Relaxed structures from a DFT study of Mn at the Σ3 (110) twist grain boundary in bcc Mo

They can include metastable forms and reference structures, such as a clean host or a free molecule. Learned potentials proposed many of the starting structures, and made any amorphous part.

A periodic cell (MnMo155, net moment 2.9 μB), relaxed in r2SCAN with the first 24 atoms held:
156
Lattice="7.7178 5.4573 0 -7.7178 5.4573 0 -1.2939 -1.0299 29.1011" pbc="T T T"
Mo -3.859 4.106 0.008
Mo 3.859 4.106 0.008
Mo -3.859 6.834 0.008
Mo 3.859 6.834 0.008
Mo -1.278 2.285 0.075
Mo 1.276 3.164 0.08
Mo -1.278 5.014 0.075
Mo 6.44 5.014 0.075
Mo -6.442 5.892 0.08
Mo 1.276 5.893 0.08
Mo -1.278 7.742 0.075
Mo 1.276 8.621 0.08
Mo -3.873 1.317 26.81
Mo 1.288 2.204 26.816
Mo -3.873 4.046 26.81
Mo 3.845 4.046 26.81
Mo -6.43 4.932 26.816
Mo 1.288 4.933 26.816
Mo -3.873 6.774 26.81
Mo 1.288 7.661 26.816
Mo -1.293 0.379 26.88
Mo -1.293 3.108 26.88
Mo -1.293 5.836 26.88
Mo -1.293 8.565 26.88
Mo -0.001 1.367 2.288
Mo 2.574 2.281 2.274
Mo -2.575 3.185 2.274
Mo -0.001 4.095 2.288
Mo -5.144 5.01 2.274
Mo 2.574 5.01 2.274
Mo -2.575 5.914 2.274
Mo 5.143 5.914 2.275
Mo -0.001 6.824 2.288
Mo 2.573 7.739 2.274
Mo -2.575 8.643 2.274
Mo -0.001 9.553 2.288
Mo -1.29 2.286 4.505
Mo 1.285 3.19 4.503
Mo -3.862 4.102 4.498
Mo 3.856 4.102 4.499
Mo -1.29 5.014 4.504
Mo 6.428 5.015 4.504
Mo -6.433 5.919 4.503
Mo 1.285 5.919 4.503
Mo -3.862 6.831 4.498
Mo 3.856 6.83 4.498
Mo -1.29 7.743 4.505
Mo 1.285 8.647 4.503
Mo -0.005 1.379 6.734
Mo 2.571 2.287 6.736
Mo -2.58 3.198 6.733
Mo -0.005 4.107 6.734
Mo -5.147 5.016 6.736
Mo 2.57 5.016 6.735
Mo -2.58 5.927 6.733
Mo 5.138 5.927 6.734
Mo -0.005 6.836 6.734
Mo 2.571 7.745 6.736
Mo -2.58 8.656 6.733
Mo -0.005 9.566 6.734
Mo -1.294 2.296 8.964
Mo 1.28 3.199 8.964
Mo -3.866 4.114 8.972
Mo 3.852 4.112 8.968
Mo -1.295 5.024 8.964
Mo 6.425 5.027 8.965
Mo -6.436 5.929 8.966
Mo 1.281 5.929 8.963
Mo -3.866 6.84 8.97
Mo 3.853 6.843 8.969
Mo -1.294 7.754 8.966
Mo 1.282 8.658 8.963
Mo -0.004 1.393 11.188
Mo 2.567 2.298 11.196
Mo -2.584 3.207 11.197
Mo -0.01 4.121 11.179
Mo -5.158 5.028 11.199
Mo 2.565 5.028 11.188
Mo -2.586 5.932 11.198
Mo 5.138 5.932 11.191
Mo -0.01 6.849 11.176
Mo 2.567 7.758 11.193
Mo -2.583 8.66 11.19
Mo -0.002 9.58 11.186
Mo -1.288 2.327 13.39
Mo 1.267 3.203 13.388
Mo 3.853 4.097 13.447
Mo -1.284 5.058 13.385
Mo 6.442 5.052 13.379
Mo -6.434 5.935 13.429
Mo 1.268 5.929 13.39
Mo 3.853 6.821 13.447
Mo -1.286 7.788 13.387
Mo 1.269 8.65 13.387
Mo -3.876 4.104 13.482
Mo -3.87 6.83 13.453
Mo -0.023 1.314 15.671
Mo -2.6 2.189 15.749
Mo 2.566 3.072 15.743
Mo -0.007 4.029 15.687
Mo -2.58 4.905 15.744
Mo 5.128 4.915 15.737
Mo 2.567 5.799 15.747
Mo -0.012 6.759 15.68
Mo -2.615 7.627 15.74
Mo 0.013 9.502 15.689
Mo -5.153 3.054 15.753
Mn -5.128 5.77 15.772
Mo -1.295 0.368 17.942
Mo 1.286 2.173 17.914
Mo -1.294 3.095 17.944
Mo -3.882 4.029 17.928
Mo 3.848 4.006 17.946
Mo -6.452 4.921 17.949
Mo 1.272 4.923 17.939
Mo -1.295 5.824 17.942
Mo 1.276 7.649 17.941
Mo -1.294 8.555 17.936
Mo -3.858 6.745 17.971
Mo 3.852 6.73 17.951
Mo -0.007 4.006 20.15
Mo -0.013 1.287 20.159
Mo -2.584 2.203 20.157
Mo -5.154 3.1 20.16
Mo 2.559 3.103 20.163
Mo -2.577 4.922 20.167
Mo 5.141 4.924 20.161
Mo -5.157 5.83 20.162
Mo 2.562 5.828 20.161
Mo -0.012 6.744 20.156
Mo -2.578 7.654 20.162
Mo -0.013 9.468 20.159
Mo -1.294 0.38 22.395
Mo -3.866 1.292 22.392
Mo 1.275 2.196 22.393
Mo -1.293 3.107 22.4
Mo -3.867 4.021 22.393
Mo 3.852 4.02 22.39
Mo -6.442 4.925 22.392
Mo 1.274 4.925 22.392
Mo -1.296 5.836 22.393
Mo -3.867 6.75 22.391
Mo 1.274 7.653 22.392
Mo -1.294 8.567 22.402
Mo -0.009 1.297 24.617
Mo -2.578 2.2 24.615
Mo -5.154 3.116 24.605
Mo 2.563 3.115 24.605
Mo -7.728 4.026 24.615
Mo -0.011 4.027 24.615
Mo -2.578 4.93 24.616
Mo 5.139 4.93 24.619
Mo -5.154 5.844 24.605
Mo 2.564 5.844 24.604
Mo -0.008 6.754 24.619
Mo -2.578 7.658 24.616

A periodic cell (MnMo155, net moment 2.8 μB), relaxed in r2SCAN with the first 24 atoms held:
156
Lattice="7.7178 5.4573 0 -7.7178 5.4573 0 -1.2939 -1.0299 29.1011" pbc="T T T"
Mo -3.859 4.106 0.008
Mo 3.859 4.106 0.008
Mo -3.859 6.834 0.008
Mo 3.859 6.834 0.008
Mo -1.278 2.285 0.075
Mo 1.276 3.164 0.08
Mo -1.278 5.014 0.075
Mo 6.44 5.014 0.075
Mo -6.442 5.892 0.08
Mo 1.276 5.893 0.08
Mo -1.278 7.742 0.075
Mo 1.276 8.621 0.08
Mo -3.873 1.317 26.81
Mo 1.288 2.204 26.816
Mo -3.873 4.046 26.81
Mo 3.845 4.046 26.81
Mo -6.43 4.932 26.816
Mo 1.288 4.933 26.816
Mo -3.873 6.774 26.81
Mo 1.288 7.661 26.816
Mo -1.293 0.379 26.88
Mo -1.293 3.108 26.88
Mo -1.293 5.836 26.88
Mo -1.293 8.565 26.88
Mo -0.001 1.367 2.289
Mo 2.574 2.281 2.274
Mo -2.575 3.185 2.275
Mo -0.001 4.095 2.287
Mo -5.144 5.01 2.275
Mo 2.573 5.01 2.275
Mo -2.575 5.914 2.274
Mo 5.143 5.914 2.273
Mo -0.002 6.823 2.288
Mo 2.574 7.739 2.275
Mo -2.575 8.643 2.276
Mo -0.001 9.551 2.286
Mo -1.29 2.285 4.504
Mo 1.286 3.19 4.504
Mo -3.861 4.102 4.498
Mo 3.857 4.102 4.496
Mo -1.291 5.014 4.505
Mo 6.428 5.014 4.506
Mo -6.433 5.916 4.501
Mo 1.285 5.917 4.503
Mo -3.862 6.83 4.499
Mo 3.856 6.83 4.5
Mo -1.29 7.742 4.505
Mo 1.285 8.647 4.504
Mo -0.004 1.379 6.736
Mo 2.572 2.285 6.731
Mo -2.58 3.197 6.733
Mo -0.004 4.106 6.735
Mo -5.146 5.014 6.738
Mo 2.57 5.016 6.74
Mo -2.578 5.925 6.734
Mo 5.137 5.925 6.733
Mo -0.004 6.835 6.735
Mo 2.572 7.744 6.733
Mo -2.58 8.655 6.734
Mo -0.003 9.564 6.735
Mo -1.295 2.291 8.963
Mo 1.282 3.199 8.964
Mo -3.866 4.108 8.967
Mo 3.852 4.109 8.97
Mo -1.296 5.022 8.963
Mo 6.424 5.024 8.964
Mo -6.434 5.929 8.964
Mo 1.284 5.931 8.959
Mo -3.868 6.842 8.966
Mo 3.857 6.846 8.976
Mo -1.293 7.752 8.966
Mo 1.277 8.65 8.969
Mo -0.009 1.388 11.183
Mo 2.568 2.297 11.196
Mo -2.569 3.222 11.218
Mo 0.003 4.107 11.159
Mo -5.153 5.026 11.19
Mo 2.566 5.027 11.19
Mo -2.589 5.932 11.183
Mo 5.135 5.929 11.193
Mo -0.024 6.822 11.202
Mo 2.567 7.756 11.188
Mo -2.58 8.661 11.192
Mo -0.005 9.578 11.177
Mo -1.288 2.327 13.389
Mo 1.247 3.218 13.389
Mn -1.266 5.084 13.361
Mo 6.432 5.056 13.386
Mo -6.447 5.929 13.393
Mo 1.279 5.937 13.386
Mo -3.843 6.808 13.443
Mo 3.857 6.822 13.446
Mo -1.289 7.801 13.382
Mo 1.26 8.654 13.381
Mo -3.878 4.084 13.46
Mo 3.849 4.094 13.453
Mo -0.006 1.301 15.684
Mo -2.592 2.19 15.742
Mo -5.15 3.076 15.741
Mo 2.57 3.073 15.748
Mo -0.011 4.026 15.678
Mo -2.575 4.916 15.702
Mo 5.128 4.921 15.74
Mo 2.571 5.802 15.747
Mo -0.018 6.75 15.65
Mo -2.592 7.657 15.744
Mo -0.007 9.491 15.685
Mo -5.138 5.809 15.755
Mo -1.295 0.37 17.943
Mo 1.274 2.197 17.941
Mo -1.292 3.1 17.935
Mo -3.863 4.005 17.942
Mo -6.44 4.925 17.94
Mo 1.271 4.924 17.933
Mo -1.3 5.827 17.931
Mo -3.86 6.733 17.943
Mo 3.849 6.735 17.949
Mo 1.273 7.649 17.934
Mo -1.292 8.555 17.938
Mo 3.849 4.007 17.953
Mo -0.01 1.287 20.157
Mo -2.579 2.2 20.162
Mo -5.155 3.102 20.161
Mo 2.563 3.101 20.16
Mo -0.01 4.017 20.155
Mo -2.578 4.927 20.159
Mo 5.139 4.927 20.163
Mo -5.154 5.829 20.16
Mo 2.562 5.832 20.161
Mo -0.01 6.742 20.152
Mo -2.578 7.655 20.163
Mo -0.009 9.471 20.155
Mo -1.294 0.381 22.398
Mo -3.866 1.293 22.392
Mo 1.275 2.197 22.392
Mo -1.293 3.109 22.397
Mo -3.866 4.022 22.392
Mo 3.852 4.022 22.392
Mo -6.442 4.926 22.391
Mo 1.275 4.926 22.391
Mo -1.293 5.838 22.398
Mo -3.865 6.75 22.392
Mo 1.276 7.655 22.391
Mo -1.293 8.566 22.398
Mo -0.009 1.298 24.616
Mo -2.577 2.201 24.617
Mo -5.154 3.116 24.604
Mo 2.564 3.116 24.605
Mo -7.727 4.027 24.616
Mo -0.009 4.027 24.616
Mo -2.577 4.93 24.616
Mo 5.14 4.93 24.616
Mo -5.154 5.845 24.605
Mo 2.564 5.845 24.605
Mo -0.009 6.756 24.616
Mo -2.578 7.659 24.616

A periodic cell (MnMo155, net moment 2.8 μB), relaxed in r2SCAN with the first 24 atoms held:
156
Lattice="7.7178 5.4573 0 -7.7178 5.4573 0 -1.2939 -1.0299 29.1011" pbc="T T T"
Mo -3.859 4.106 0.008
Mo 3.859 4.106 0.008
Mo -3.859 6.834 0.008
Mo 3.859 6.834 0.008
Mo -1.278 2.285 0.075
Mo 1.276 3.164 0.08
Mo -1.278 5.014 0.075
Mo 6.44 5.014 0.075
Mo -6.442 5.892 0.08
Mo 1.276 5.893 0.08
Mo -1.278 7.742 0.075
Mo 1.276 8.621 0.08
Mo -3.873 1.317 26.81
Mo 1.288 2.204 26.816
Mo -3.873 4.046 26.81
Mo 3.845 4.046 26.81
Mo -6.43 4.932 26.816
Mo 1.288 4.933 26.816
Mo -3.873 6.774 26.81
Mo 1.288 7.661 26.816
Mo -1.293 0.379 26.88
Mo -1.293 3.108 26.88
Mo -1.293 5.836 26.88
Mo -1.293 8.565 26.88
Mo 0.002 1.356 2.287
Mo 2.577 2.27 2.275
Mo -2.572 3.174 2.273
Mo 0.002 4.084 2.288
Mo -5.141 4.999 2.274
Mo 2.576 4.998 2.273
Mo -2.572 5.903 2.275
Mo 5.146 5.903 2.274
Mo 0.002 6.814 2.286
Mo 2.577 7.727 2.276
Mo -2.572 8.632 2.274
Mo 0.002 9.542 2.288
Mo -1.285 2.263 4.505
Mo 1.291 3.168 4.503
Mo -3.855 4.081 4.499
Mo 3.863 4.081 4.5
Mo -1.284 4.994 4.502
Mo 6.434 4.993 4.504
Mo -6.426 5.896 4.505
Mo 1.291 5.896 4.504
Mo -3.856 6.809 4.498
Mo 3.861 6.808 4.496
Mo -1.284 7.721 4.505
Mo 1.291 8.625 4.504
Mo 0.005 1.346 6.735
Mo 2.581 2.255 6.735
Mo -2.571 3.167 6.731
Mo 0.005 4.073 6.736
Mo -5.139 4.984 6.735
Mo 2.581 4.984 6.735
Mo -2.571 5.895 6.737
Mo 5.148 5.894 6.739
Mo 0.004 6.803 6.734
Mo 2.58 7.712 6.735
Mo -2.572 8.623 6.731
Mo 0.005 9.531 6.734
Mo -1.283 2.253 8.965
Mo 1.294 3.16 8.962
Mo -3.85 4.067 8.967
Mo 3.861 4.063 8.976
Mo -1.284 4.981 8.965
Mo 6.433 4.978 8.959
Mo -6.423 5.886 8.961
Mo 1.294 5.885 8.964
Mo -3.852 6.801 8.966
Mo 3.866 6.8 8.97
Mo -1.278 7.716 8.969
Mo 1.292 8.614 8.964
Mo -0.003 1.346 11.159
Mo 2.568 2.227 11.218
Mo -2.568 3.152 11.196
Mo 0.01 4.066 11.183
Mo -5.128 4.974 11.181
Mo 2.582 4.978 11.193
Mo -2.566 5.88 11.191
Mo 5.15 5.878 11.193
Mo 0.005 6.79 11.177
Mo 2.58 7.704 11.192
Mo -2.568 8.608 11.189
Mo 0.022 9.544 11.201
Mn -6.453 5.833 13.349
Mo -1.243 2.236 13.383
Mo 1.29 3.13 13.392
Mo -3.87 4.074 13.444
Mo -1.269 4.984 13.388
Mo 6.439 4.976 13.382
Mo 1.286 5.859 13.389
Mo -1.259 7.716 13.376
Mo 1.288 8.575 13.383
Mo 3.859 4.059 13.452
Mo -3.841 6.795 13.463
Mo 3.867 6.789 13.456
Mo 0.003 1.332 15.677
Mo -2.578 2.248 15.742
Mo -5.134 3.129 15.748
Mo 0 4.055 15.68
Mo -2.588 4.973 15.749
Mo 5.138 4.978 15.745
Mo -5.155 5.874 15.704
Mo 2.583 5.863 15.749
Mo 0.001 6.782 15.681
Mo -2.577 7.703 15.737
Mo 0.006 9.521 15.654
Mo 2.587 3.139 15.754
Mo -1.28 0.411 17.935
Mo 1.282 2.236 17.935
Mo -1.284 3.138 17.941
Mo -3.865 4.056 17.942
Mo -6.428 4.966 17.93
Mo 1.285 4.966 17.944
Mo -1.286 5.867 17.939
Mo -3.861 6.783 17.943
Mo 1.283 7.695 17.938
Mo -1.282 8.599 17.934
Mo 3.864 4.054 17.951
Mo 3.862 6.782 17.953
Mo -0.002 1.317 20.155
Mo -2.572 2.233 20.16
Mo -5.149 3.137 20.161
Mo 2.571 3.134 20.161
Mo -0.002 4.048 20.157
Mo -2.572 4.962 20.161
Mo 5.148 4.959 20.161
Mo -5.149 5.864 20.158
Mo 2.57 5.864 20.163
Mo -0.003 6.778 20.155
Mo -2.571 7.688 20.161
Mo -0.001 9.507 20.153
Mo -1.288 0.403 22.398
Mo -3.86 1.316 22.393
Mo 1.28 2.219 22.391
Mo -1.289 3.132 22.399
Mo -3.861 4.045 22.392
Mo 3.857 4.044 22.393
Mo -6.438 4.948 22.391
Mo 1.281 4.948 22.391
Mo -1.289 5.86 22.398
Mo -3.86 6.773 22.392
Mo 1.28 7.677 22.391
Mo -1.289 8.589 22.399
Mo -0.007 1.31 24.616
Mo -2.576 2.213 24.615
Mo -5.151 3.128 24.606
Mo 2.566 3.129 24.606
Mo -7.724 4.038 24.616
Mo -0.007 4.038 24.615
Mo -2.575 4.942 24.616
Mo 5.142 4.942 24.616
Mo -5.151 5.857 24.605
Mo 2.567 5.857 24.605
Mo -0.007 6.767 24.616
Mo -2.575 7.671 24.615

A periodic cell (MnMo155, net moment 2.9 μB), relaxed in r2SCAN with the first 24 atoms held:
156
Lattice="7.7178 5.4573 0 -7.7178 5.4573 0 -1.2939 -1.0299 29.1011" pbc="T T T"
Mo -3.859 4.106 0.008
Mo 3.859 4.106 0.008
Mo -3.859 6.834 0.008
Mo 3.859 6.834 0.008
Mo -1.278 2.285 0.075
Mo 1.276 3.164 0.08
Mo -1.278 5.014 0.075
Mo 6.44 5.014 0.075
Mo -6.442 5.892 0.08
Mo 1.276 5.893 0.08
Mo -1.278 7.742 0.075
Mo 1.276 8.621 0.08
Mo -3.873 1.317 26.81
Mo 1.288 2.204 26.816
Mo -3.873 4.046 26.81
Mo 3.845 4.046 26.81
Mo -6.43 4.932 26.816
Mo 1.288 4.933 26.816
Mo -3.873 6.774 26.81
Mo 1.288 7.661 26.816
Mo -1.293 0.379 26.88
Mo -1.293 3.108 26.88
Mo -1.293 5.836 26.88
Mo -1.293 8.565 26.88
Mo 0.001 1.355 2.288
Mo 2.576 2.27 2.274
Mo -2.573 3.174 2.274
Mo 0.001 4.083 2.287
Mo -5.142 4.998 2.275
Mo 2.576 4.998 2.275
Mo -2.573 5.902 2.274
Mo 5.145 5.902 2.273
Mo 0.001 6.812 2.288
Mo 2.576 7.727 2.274
Mo -2.572 8.631 2.274
Mo 0.001 9.541 2.288
Mo -1.286 2.262 4.504
Mo 1.29 3.167 4.504
Mo -3.856 4.079 4.498
Mo 3.861 4.08 4.498
Mo -1.286 4.991 4.504
Mo 6.432 4.991 4.504
Mo -6.428 5.895 4.503
Mo 1.289 5.895 4.503
Mo -3.856 6.809 4.498
Mo 3.861 6.809 4.499
Mo -1.285 7.72 4.504
Mo 1.29 8.624 4.504
Mo 0.003 1.344 6.734
Mo 2.578 2.253 6.734
Mo -2.573 3.164 6.734
Mo 0.003 4.072 6.733
Mo -5.139 4.982 6.735
Mo 2.578 4.982 6.735
Mo -2.573 5.892 6.734
Mo 5.145 5.893 6.733
Mo 0.003 6.801 6.735
Mo 2.578 7.71 6.734
Mo -2.573 8.622 6.734
Mo 0.003 9.53 6.733
Mo -1.284 2.252 8.964
Mo 1.291 3.155 8.963
Mo -3.855 4.068 8.969
Mo 3.861 4.066 8.969
Mo -1.285 4.979 8.967
Mo 6.434 4.98 8.963
Mo -6.426 5.884 8.963
Mo 1.289 5.882 8.964
Mo -3.855 6.794 8.972
Mo 3.862 6.796 8.968
Mo -1.285 7.707 8.964
Mo 1.29 8.611 8.965
Mo 0.007 1.331 11.176
Mo 2.58 2.243 11.197
Mo -2.573 3.15 11.195
Mo 0 4.059 11.186
Mo -5.136 4.974 11.196
Mo 2.576 4.975 11.192
Mo -2.565 5.877 11.2
Mo 5.149 5.877 11.187
Mo -0.003 6.785 11.187
Mo 2.578 7.704 11.19
Mo -2.571 8.605 11.193
Mo 0.005 9.517 11.176
Mo -1.266 2.248 13.378
Mo 1.285 3.13 13.392
Mo -1.29 4.97 13.428
Mo 6.448 4.982 13.384
Mo -6.436 5.855 13.384
Mo 1.273 5.86 13.381
Mo -1.271 7.715 13.385
Mo 1.284 8.584 13.388
Mo -3.851 4.053 13.454
Mo 3.863 4.061 13.451
Mo -3.848 6.78 13.479
Mo 3.863 6.788 13.452
Mo -0.002 1.332 15.682
Mo -2.572 2.253 15.738
Mo -5.106 3.162 15.747
Mo 0.015 4.05 15.669
Mo 5.143 4.981 15.742
Mo -5.144 5.88 15.749
Mo 2.584 5.871 15.744
Mo -0.015 6.773 15.688
Mo 0.005 9.515 15.676
Mo 2.593 3.139 15.756
Mn -2.598 5.011 15.782
Mo -2.573 7.726 15.751
Mo -1.279 0.412 17.938
Mo 1.286 2.241 17.942
Mo -1.293 3.163 17.914
Mo -6.43 4.971 17.94
Mo 1.288 4.968 17.941
Mo -3.84 6.761 17.929
Mo 3.866 6.784 17.946
Mo 1.287 7.697 17.935
Mo -1.282 8.602 17.941
Mo -3.864 4.046 17.972
Mo 3.861 4.059 17.952
Mo -1.272 5.873 17.951
Mo -0.004 1.329 20.149
Mo -2.566 2.231 20.163
Mo -5.146 3.138 20.161
Mo 2.577 3.131 20.157
Mo 0.002 4.048 20.159
Mo -2.566 4.963 20.164
Mo 5.149 4.964 20.161
Mo -5.149 5.871 20.167
Mo 2.57 5.868 20.161
Mo 0.003 6.782 20.159
Mo -2.57 7.692 20.161
Mo 0.002 9.506 20.155
Mo -1.286 0.403 22.398
Mo -3.859 1.318 22.391
Mo 1.281 2.221 22.394
Mo -1.287 3.133 22.399
Mo -3.859 4.046 22.391
Mo 3.858 4.047 22.392
Mo 1.282 4.948 22.388
Mo -6.434 4.951 22.386
Mo -1.288 5.861 22.398
Mo -3.858 6.775 22.393
Mo 1.281 7.677 22.394
Mo -1.287 8.591 22.398
Mo -0.005 1.31 24.614
Mo -2.574 2.214 24.616
Mo -5.15 3.13 24.605
Mo 2.568 3.13 24.605
Mo -7.724 4.04 24.619
Mo -0.006 4.04 24.617
Mo -2.574 4.943 24.615
Mo 5.144 4.944 24.615
Mo -5.15 5.857 24.606
Mo 2.569 5.856 24.608
Mo -0.005 6.768 24.615
Mo -2.574 7.671 24.616

A periodic cell (MnMo155, net moment 2.8 μB), relaxed in r2SCAN with the first 24 atoms held:
156
Lattice="7.7178 5.4573 0 -7.7178 5.4573 0 -1.2939 -1.0299 29.1011" pbc="T T T"
Mo -3.859 4.106 0.008
Mo 3.859 4.106 0.008
Mo -3.859 6.834 0.008
Mo 3.859 6.834 0.008
Mo -1.278 2.285 0.075
Mo 1.276 3.164 0.08
Mo -1.278 5.014 0.075
Mo 6.44 5.014 0.075
Mo -6.442 5.892 0.08
Mo 1.276 5.893 0.08
Mo -1.278 7.742 0.075
Mo 1.276 8.621 0.08
Mo -3.873 1.317 26.81
Mo 1.288 2.204 26.816
Mo -3.873 4.046 26.81
Mo 3.845 4.046 26.81
Mo -6.43 4.932 26.816
Mo 1.288 4.933 26.816
Mo -3.873 6.774 26.81
Mo 1.288 7.661 26.816
Mo -1.293 0.379 26.88
Mo -1.293 3.108 26.88
Mo -1.293 5.836 26.88
Mo -1.293 8.565 26.88
Mo 0 1.363 2.288
Mo 2.575 2.279 2.274
Mo -2.573 3.182 2.275
Mo 0 4.092 2.287
Mo -5.143 5.007 2.274
Mo 2.574 5.007 2.274
Mo -2.574 5.911 2.275
Mo 5.144 5.911 2.275
Mo 0 6.821 2.287
Mo 2.575 7.736 2.275
Mo -2.574 8.64 2.274
Mo 0 9.55 2.287
Mo -1.288 2.279 4.504
Mo 1.288 3.183 4.504
Mo -3.859 4.096 4.499
Mo 3.859 4.096 4.5
Mo -1.287 5.009 4.504
Mo 6.43 5.008 4.505
Mo -6.43 5.912 4.503
Mo 1.287 5.911 4.503
Mo -3.859 6.824 4.498
Mo 3.858 6.824 4.498
Mo -1.288 7.737 4.504
Mo 1.287 8.64 4.503
Mo -0.001 1.369 6.735
Mo 2.574 2.277 6.736
Mo -2.577 3.189 6.734
Mo -0.002 4.097 6.734
Mo -5.143 5.007 6.736
Mo 2.575 5.008 6.735
Mo -2.576 5.919 6.733
Mo 5.142 5.919 6.734
Mo -0.001 6.827 6.736
Mo 2.574 7.734 6.735
Mo -2.577 8.646 6.733
Mo -0.001 9.556 6.735
Mo -1.288 2.283 8.968
Mo 1.286 3.189 8.962
Mo -3.861 4.1 8.966
Mo 3.857 4.101 8.969
Mo -1.291 5.012 8.964
Mo 6.429 5.012 8.965
Mo -6.433 5.918 8.966
Mo 1.285 5.916 8.964
Mo -3.861 6.83 8.97
Mo 3.857 6.829 8.97
Mo -1.289 7.743 8.965
Mo 1.287 8.647 8.964
Mo -0.001 1.377 11.179
Mo 2.571 2.285 11.194
Mo -2.58 3.188 11.191
Mo -0.004 4.103 11.182
Mo -5.145 5.015 11.193
Mo 2.569 5.011 11.196
Mo -2.577 5.919 11.19
Mo 5.142 5.92 11.197
Mo -0.002 6.835 11.178
Mo 2.57 7.743 11.192
Mo -2.574 8.653 11.198
Mo -0.001 9.567 11.185
Mo -1.277 2.309 13.404
Mo 1.269 3.178 13.401
Mo -3.861 4.085 13.446
Mo 3.856 4.085 13.45
Mo -1.282 5.037 13.38
Mo 6.446 5.056 13.408
Mo -6.443 5.921 13.407
Mo 1.275 5.914 13.388
Mo -3.862 6.816 13.45
Mo -1.281 7.766 13.384
Mo 1.275 8.647 13.391
Mo 3.854 6.813 13.453
Mn -0.009 1.31 15.674
Mo -2.593 2.206 15.739
Mo 2.548 3.071 15.747
Mo -0.012 4.058 15.684
Mo -2.585 4.927 15.742
Mo 5.145 4.931 15.743
Mo -5.138 5.799 15.747
Mo -0.007 6.762 15.683
Mo -2.591 7.654 15.743
Mo -0.002 9.467 15.687
Mo -5.145 3.081 15.754
Mo 2.574 5.814 15.751
Mo -1.298 0.375 17.945
Mo 1.281 2.198 17.944
Mo -1.28 3.084 17.92
Mo 3.852 4.012 17.949
Mo -6.453 4.946 17.923
Mo 1.274 4.93 17.941
Mo -1.295 5.837 17.943
Mo 1.28 7.654 17.944
Mo -1.29 8.559 17.942
Mo -3.864 4.012 17.953
Mo -3.865 6.741 17.953
Mo 3.853 6.741 17.954
Mo -0.008 1.29 20.158
Mo -2.577 2.206 20.163
Mo -5.156 3.112 20.158
Mo 2.565 3.108 20.164
Mo -0.008 4.02 20.155
Mo -2.573 4.926 20.158
Mo 5.14 4.93 20.165
Mo -5.152 5.832 20.162
Mo 2.566 5.834 20.162
Mo -0.008 6.748 20.159
Mo -2.579 7.661 20.163
Mo -0.008 9.476 20.156
Mo -1.291 0.384 22.397
Mo -3.864 1.296 22.39
Mo 1.276 2.2 22.391
Mo -1.292 3.113 22.399
Mo -3.864 4.025 22.395
Mo 3.853 4.026 22.396
Mo -6.442 4.929 22.393
Mo 1.277 4.928 22.392
Mo -1.293 5.842 22.398
Mo -3.865 6.754 22.39
Mo 1.277 7.657 22.392
Mo -1.293 8.57 22.398
Mo -0.008 1.3 24.616
Mo -2.577 2.202 24.617
Mo -5.153 3.117 24.604
Mo 2.565 3.118 24.605
Mo -7.726 4.029 24.616
Mo -0.008 4.029 24.616
Mo -2.577 4.932 24.616
Mo 5.14 4.931 24.616
Mo -5.153 5.848 24.605
Mo 2.564 5.848 24.608
Mo -0.009 6.757 24.616
Mo -2.576 7.659 24.618
